Relaxed point defects in ZnMg3S4 (P3m1)

Each is one defect in a periodic cell, named by the atoms that it adds and removes. Nearby atoms may have rearranged, and its site needn't be the most stable one. Unless it was free, the lattice is the bulk crystal's, which may come from another functional.

One Zn vacancy (Mg27S36Zn8), relaxed in r2SCAN:
71
Lattice="-11.8969 0 0 5.9485 -10.303 0 -17.8454 10.303 12.8663" pbc="T T T"
Zn -7.821 -4.452 0.043
Zn -4.076 -4.452 0.043
Zn -10.087 -1.233 0.016
Zn -1.81 -1.233 0.016
Zn 0 -4.661 0.081
Zn -5.948 -1.131 0.088
Zn -1.616 -7.692 0.234
Zn 1.616 -7.692 0.234
S -9.941 -1.147 2.346
S -1.956 -1.147 2.346
S -5.948 -7.965 2.384
S -1.988 -8.032 2.424
S 1.988 -8.032 2.424
S 0 -4.655 2.411
S -7.946 -4.531 2.372
S -3.951 -4.531 2.372
S -5.948 -1.11 2.408
Mg -5.948 -5.733 3.116
Mg -13.765 1.159 3.142
Mg -10.029 1.159 3.142
Mg -9.865 -5.718 3.23
Mg -2.032 -5.718 3.23
Mg -11.897 -2.325 3.157
Mg -7.95 -2.26 3.177
Mg -3.947 -2.26 3.177
Mg -5.948 1.143 3.293
S -5.948 -5.658 5.587
S -11.897 -2.343 5.606
S -7.927 -2.274 5.624
S -3.97 -2.274 5.624
S -13.9 1.114 5.608
S -9.894 1.114 5.608
S -17.845 1.17 5.734
S -15.842 4.541 5.672
S -7.952 4.541 5.672
Mg -11.897 2.324 6.279
Mg -11.897 -4.625 6.444
Mg -13.864 -1.166 6.421
Mg -9.93 -1.166 6.421
Mg -7.921 -4.563 6.451
Mg -3.976 -4.563 6.451
Mg -5.948 -1.151 6.476
Mg -15.815 2.262 6.537
Mg -7.979 2.262 6.537
S -11.897 2.401 8.736
S -13.851 -1.197 8.864
S -9.943 -1.197 8.864
S -17.845 -1.147 8.931
S -17.845 5.613 8.888
S -21.791 5.749 8.895
S -13.9 5.749 8.895
S -19.916 2.21 9.014
S -15.775 2.21 9.014
Mg -11.897 -2.388 9.672
Mg -15.848 -2.279 9.734
Mg -7.946 -2.279 9.734
Mg -17.845 1.147 9.704
Mg -13.683 1.085 9.667
Mg -10.111 1.085 9.667
Mg -19.862 4.539 9.709
Mg -15.829 4.539 9.709
Mg -11.897 4.642 9.748
S -22.732 0.884 12.061
S -12.959 0.884 12.061
S -23.794 4.805 12.142
S -17.845 7.779 12.131
S -17.845 1.207 12.199
S -19.871 4.631 12.182
S -15.819 4.631 12.182
S -25.828 8.168 12.193
S -21.76 8.168 12.193
